Relaxed structures: Fm-3m Ag(110) on Pnma Ca2SiO4(100)

3 cells of Ag(110) on 1 of Ca2SiO4(100), with [1-1-2] along [001]; the film is strained by +1.4% and −4.6% in the plane and +1.9% along its normal. The learned potential PET-MAD placed the film on the substrate, for up to three pairs of terminations. DFT then relaxed up to 6 Å on each side of the interface, with the rest of the substrate held and the rest of the film rigid, and the same atoms of each slab alone.

The interface (24 Ag, 16 Ca, 32 O and 8 Si atoms), relaxed in r2SCAN+rVV10:
80
Lattice="5.0723 0 0 0 6.7451 0 0 0 46.08" pbc="T T F"
Ca 2.29 5.062 6.513
O 1.528 0.314 6.87
O 1.532 3.062 6.872
Si 2.108 1.687 7.569
O 3.705 1.685 7.77
O 3.593 5.06 8.205
Ca 5.015 0.055 8.641
Ca 5.016 3.319 8.639
O 1.408 1.686 9.084
O 1.275 5.059 9.599
Si 2.891 5.059 9.727
O 3.541 3.753 10.461
O 3.541 6.364 10.463
Ca 2.571 1.687 11.032
Ca 0.053 5.059 11.729
O 1.028 0.372 12.36
O 1.028 3 12.36
Si 0.366 1.686 13.098
O 3.812 1.686 13.141
O 4.046 5.059 13.742
Ca 2.536 0 14.18
Ca 2.536 3.373 14.18
O 1.026 1.686 14.617
O 1.26 5.059 15.219
Si 4.707 5.059 15.261
O 4.044 3.745 16
O 4.044 6.373 16
Ca 5.019 1.686 16.63
Ca 2.483 5.059 17.316
O 1.508 0.372 17.946
O 1.508 3 17.946
Si 2.17 1.686 18.685
O 3.796 1.686 18.727
O 3.563 5.059 19.329
Ca 0 0 19.766
Ca 0 3.373 19.766
O 1.51 1.686 20.204
O 1.276 5.059 20.806
Si 2.902 5.059 20.848
O 3.564 3.745 21.587
O 3.564 6.373 21.587
Ca 2.59 1.686 22.217
Ca 0.046 5.074 22.903
O 1.02 0.38 23.512
O 1.001 2.999 23.477
Si 0.357 1.694 24.228
O 3.81 1.69 24.345
O 3.959 5.1 24.872
Ca 2.498 3.427 25.288
Ca 2.487 6.736 25.383
O 1.048 1.721 25.742
O 1.214 5.043 26.171
Si 4.695 5.081 26.353
O 4.059 3.743 27.081
O 4.167 6.425 27.13
Ca 4.853 1.739 27.501
Ag 3.441 3.852 29.329
Ag 0.213 6.011 29.372
Ag 1.976 1.49 29.541
Ag 4.457 1.529 30.801
Ag 1.004 3.771 30.781
Ag 2.727 6.003 30.87
Ag 3.575 3.749 32.261
Ag 0.178 6.011 32.281
Ag 1.885 1.517 32.367
Ag 4.414 1.511 33.76
Ag 1.025 3.769 33.761
Ag 2.729 5.993 33.777
Ag 1.877 1.509 35.22
Ag 3.567 3.758 35.22
Ag 0.186 6.006 35.22
Ag 4.42 1.516 36.676
Ag 1.039 3.765 36.676
Ag 2.73 6.013 36.676
Ag 1.879 1.514 38.188
Ag 3.57 3.763 38.188
Ag 0.189 6.011 38.188
Ag 4.415 1.515 39.558
Ag 1.033 3.763 39.558
Ag 2.724 6.011 39.558

The slab of Pnma Ca2SiO4(100) alone (16 Ca, 32 O and 8 Si atoms), relaxed in r2SCAN+rVV10:
56
Lattice="5.0723 0 0 0 6.7451 0 0 0 34.56" pbc="T T F"
Ca 2.29 5.062 6.823
O 1.528 0.314 7.18
O 1.532 3.062 7.182
Si 2.108 1.687 7.879
O 3.705 1.685 8.08
O 3.593 5.06 8.515
Ca 5.016 3.319 8.949
Ca 5.015 0.055 8.951
O 1.408 1.686 9.394
O 1.275 5.059 9.909
Si 2.891 5.059 10.037
O 3.541 3.753 10.77
O 3.541 6.364 10.772
Ca 2.571 1.687 11.342
Ca 0.053 5.059 12.039
O 1.028 0.372 12.669
O 1.028 3 12.669
Si 0.366 1.686 13.408
O 3.812 1.686 13.45
O 4.046 5.059 14.052
Ca 2.536 0 14.489
Ca 2.536 3.373 14.489
O 1.026 1.686 14.927
O 1.26 5.059 15.529
Si 4.707 5.059 15.571
O 4.044 3.745 16.31
O 4.044 6.373 16.31
Ca 5.019 1.686 16.94
Ca 2.483 5.059 17.626
O 1.508 0.372 18.256
O 1.508 3 18.256
Si 2.17 1.686 18.995
O 3.796 1.686 19.037
O 3.563 5.059 19.639
Ca 0 0 20.076
Ca 0 3.373 20.076
O 1.51 1.686 20.514
O 1.276 5.059 21.115
Si 2.902 5.059 21.157
O 3.564 3.745 21.897
O 3.564 6.373 21.897
Ca 2.59 1.686 22.527
Ca 0.036 5.059 23.218
O 1.007 0.379 23.801
O 1.006 2.994 23.801
Si 0.358 1.686 24.537
O 3.814 1.687 24.669
O 3.949 5.059 25.176
Ca 2.485 3.429 25.622
Ca 2.484 6.69 25.622
O 1.065 1.687 26.056
O 1.177 5.059 26.498
Si 4.65 5.06 26.691
O 4.071 3.684 27.389
O 4.071 6.435 27.389
Ca 4.829 1.687 27.732

The strained slab of Fm-3m Ag(110) alone (24 Ag atoms), relaxed in r2SCAN+rVV10:
24
Lattice="5.0723 0 0 0 6.7451 0 0 0 24" pbc="T T F"
Ag 1.882 1.511 6.922
Ag 3.57 3.762 6.923
Ag 0.19 6.009 6.925
Ag 4.414 1.512 8.295
Ag 1.034 3.759 8.294
Ag 2.728 6.007 8.302
Ag 1.878 1.511 9.81
Ag 3.572 3.757 9.814
Ag 0.19 6.006 9.812
Ag 4.414 1.505 11.264
Ag 1.033 3.754 11.267
Ag 2.722 6.004 11.265
Ag 1.876 1.503 12.74
Ag 3.567 3.752 12.74
Ag 0.186 6 12.74
Ag 4.42 1.51 14.196
Ag 1.039 3.759 14.196
Ag 2.729 6.007 14.196
Ag 1.879 1.508 15.708
Ag 3.57 3.757 15.708
Ag 0.188 6.005 15.708
Ag 4.415 1.509 17.078
Ag 1.033 3.757 17.078
Ag 2.724 6.005 17.078
